Relaxed surfaces of HfSnO4 (Pmc21)

Miller indices refer to the conventional cell with roughly a = 3.2 Å, b = 5.0 Å, c = 10.1 Å. A slab's termination, or an adsorbate's site, needn't be the most stable one. Unless it was free, the lattice is the bulk crystal's, which may come from another functional.

A (010) slab (6 Hf, 24 O and 6 Sn atoms), relaxed in r2SCAN:
36
Lattice="3.2037 0 0 0 10.177 0 0 0 29.6578" pbc="T T F"
O 0 7.981 7.431
O 1.602 0.572 7.618
Hf 1.602 8.603 8.363
Sn 0 1.216 8.75
O 1.602 2.286 9.569
O 0 9.614 9.554
O 1.602 7.245 9.935
O 0 4.626 10.134
Sn 0 6.539 11.03
Hf 1.602 3.735 11.093
O 1.602 5.614 12.003
O 0 2.901 12.157
O 0 7.996 12.452
O 1.602 0.506 12.615
Sn 0 1.419 13.556
Hf 1.602 8.772 13.551
O 0 9.714 14.487
O 1.602 2.242 14.624
O 1.602 7.33 15.033
O 0 4.626 15.17
Hf 1.602 3.684 16.107
Sn 0 6.508 16.102
O 1.602 5.595 17.043
O 0 2.908 17.206
O 0 7.99 17.501
O 1.602 0.525 17.654
Sn 0 1.451 18.628
Hf 1.602 8.824 18.564
O 0 9.714 19.523
O 1.602 2.156 19.723
O 0 4.525 20.104
O 1.602 7.375 20.089
Sn 0 6.305 20.908
Hf 1.602 3.515 21.295
O 1.602 5.661 22.04
O 0 2.892 22.227

A (010) slab (6 Hf, 24 O and 6 Sn atoms), relaxed in r2SCAN:
36
Lattice="3.2037 0 0 0 10.177 0 0 0 29.5901" pbc="T T F"
O 1.602 7.295 7.371
O 0 4.54 7.601
Sn 0 6.672 8.325
Hf 1.602 3.906 8.708
O 1.602 5.652 9.504
O 0 2.86 9.589
O 0 7.98 9.913
O 1.602 0.433 10.032
Sn 0 1.35 10.961
Hf 1.602 8.708 11.022
O 0 9.684 11.943
O 1.602 2.204 12.015
O 1.602 7.283 12.517
O 0 4.586 12.594
Hf 1.602 3.623 13.508
Sn 0 6.449 13.579
O 1.602 5.511 14.492
O 0 2.827 14.597
O 0 7.916 14.993
O 1.602 0.422 15.098
Sn 0 1.361 16.011
Hf 1.602 8.712 16.082
O 0 9.675 16.997
O 1.602 2.194 17.074
O 0 4.595 17.647
O 1.602 7.292 17.575
Hf 1.602 3.62 18.568
Sn 0 6.439 18.629
O 1.602 5.521 19.558
O 0 2.891 19.677
O 0 7.949 20.001
O 1.602 0.563 20.086
Hf 1.602 8.995 20.882
Sn 0 1.583 21.265
O 0 9.628 21.989
O 1.602 2.207 22.219

A (001) slab (4 Hf, 16 O and 4 Sn atoms), relaxed in r2SCAN with the first 14 atoms held:
24
Lattice="3.2037 0 0 0 5.0519 0 0 0 34.6323" pbc="T T F"
O 1.602 2.277 11.867
O 0 0.283 12.588
Hf 1.602 1.064 13.642
O 0 2.091 14.534
O 1.602 4.568 15
Sn 0 3.57 15.928
O 1.602 2.775 16.955
O 0 4.769 17.677
Hf 1.602 3.988 18.73
O 0 2.96 19.622
O 1.602 0.484 20.088
Sn 0 1.482 21.017
O 1.602 2.277 22.044
O 0 0.283 22.765
O 0 4.614 7.547
Hf 1.602 4.067 8.55
O 0 2.837 9.367
O 1.602 0.409 9.97
Sn 0 1.488 10.837
Hf 1.602 1.055 23.814
O 0 2.079 24.729
O 1.602 4.608 25.208
Sn 0 3.513 26.145
O 1.602 2.989 27.216

A (011) slab (6 Hf, 24 O and 6 Sn atoms), relaxed in r2SCAN with the first 12 atoms held:
36
Lattice="3.2037 0 0 0 11.3619 0 0 0 27.5453" pbc="T T F"
O 1.602 11.343 12.025
O 1.602 3.806 12.684
Sn 0 5.079 12.94
O 0 8.855 13.035
Sn 0 10.954 13.332
O 1.602 6.355 13.421
O 0 1.499 14.036
Hf 1.602 8.259 14.203
O 1.602 10.388 14.501
Hf 1.602 2.755 14.56
O 0 4.046 14.791
O 0 7.917 15.52
O 1.602 9.207 7.373
O 1.602 1.811 8.256
O 0 6.664 8.524
Sn 0 8.845 8.478
Sn 0 3.009 8.806
O 1.602 4.291 8.95
O 0 10.75 9.447
Hf 1.602 6.336 9.757
O 1.602 8.336 9.882
Hf 1.602 0.481 10.053
O 0 1.845 10.437
O 0 5.762 11.036
O 1.602 2.221 16.545
O 1.602 6.038 17.022
Sn 0 7.418 17.467
O 0 10.994 17.569
Sn 0 1.616 17.807
O 1.602 8.512 18.027
O 0 3.616 18.481
Hf 1.602 4.902 18.613
Hf 1.602 10.444 19.004
O 1.602 1.236 19.062
O 0 6.104 19.179
O 0 10.049 20.07

A (021) slab (10 Hf, 40 O and 10 Sn atoms), relaxed in r2SCAN with the first 24 atoms held:
60
Lattice="3.2037 0 0 0 20.9715 0 0 0 28.3845" pbc="T T F"
Sn 0 13.304 11.945
O 1.602 7.057 12.163
O 0 9.572 12.243
O 1.602 19.617 12.403
O 0 4.424 12.625
O 1.602 14.446 12.69
O 0 16.97 12.853
Hf 1.602 10.685 13.026
O 0 11.895 13.53
Sn 0 18.956 13.595
O 1.602 2.238 13.872
Hf 1.602 16.136 13.865
Sn 0 3.426 14.397
O 1.602 18.151 14.615
O 0 20.666 14.695
O 1.602 9.74 14.855
O 1.602 4.568 15.141
O 0 15.518 15.077
O 0 7.093 15.304
Hf 1.602 0.808 15.477
O 0 2.018 15.981
Sn 0 9.079 16.047
Hf 1.602 6.259 16.316
O 1.602 13.332 16.324
O 1.602 18.424 7.335
O 0 15.727 7.973
Sn 0 17.928 8.358
O 1.602 1.11 9.033
Hf 1.602 15.263 9.169
O 1.602 17.116 9.682
O 0 19.504 9.714
Sn 0 2.21 9.789
O 1.602 8.521 9.917
O 1.602 3.404 10.19
O 0 14.38 10.2
O 0 5.816 10.367
Hf 1.602 20.484 10.573
Sn 0 7.952 10.931
O 0 0.739 11.174
O 1.602 12.152 11.398
Hf 1.602 5.217 11.492
Sn 0 14.67 16.923
O 1.602 8.327 17.082
O 0 10.791 17.214
O 1.602 20.81 17.267
O 0 5.726 17.536
O 1.602 15.633 17.641
Hf 1.602 12.011 17.74
O 0 18.146 17.772
Sn 0 20.051 18.434
O 0 13.069 18.47
O 1.602 3.567 18.616
Hf 1.602 17.326 19.055
O 0 0.874 19.444
Sn 0 4.89 19.426
O 1.602 19.376 19.579
Hf 1.602 2.143 19.913
O 0 16.633 19.966
O 1.602 5.789 20.138
O 0 3.104 20.773
